Relaxed crystal structures

LiGdSe2 (R-3m), relaxed in r2SCAN:
{"group": "R-3m", "cell": {"a": 4.106, "c": 19.492}, "sites": [["Li", "3a", 0, 0, 0], ["Gd", "3b", 0, 0, 0.5], ["Se", "6c", 0, 0, 0.2511]]}

LaYSe2 (R-3m), relaxed in r2SCAN:
{"group": "R-3m", "cell": {"a": 4.155, "c": 20.935}, "sites": [["La", "3a", 0, 0, 0], ["Y", "3b", 0, 0, 0.5], ["Se", "6c", 0, 0, 0.2433]]}

LaLuSe2 (R-3m), relaxed in r2SCAN:
{"group": "R-3m", "cell": {"a": 4.048, "c": 21.256}, "sites": [["La", "3a", 0, 0, 0], ["Lu", "3b", 0, 0, 0.5], ["Se", "6c", 0, 0, 0.2399]]}

LaLuSe2 (Fd-3m), relaxed in r2SCAN:
{"group": "Fd-3m", "origin": 2, "cell": {"a": 11.717}, "sites": [["La", "16c", 0, 0, 0], ["Lu", "16d", 0.5, 0.5, 0.5], ["Se", "32e", 0.2596, 0.2596, 0.2596]]}

LaZrSe2 (R-3m), relaxed in r2SCAN:
{"group": "R-3m", "cell": {"a": 4.107, "c": 19.744}, "sites": [["La", "3a", 0, 0, 0], ["Zr", "3b", 0, 0, 0.5], ["Se", "6c", 0, 0, 0.2402]]}
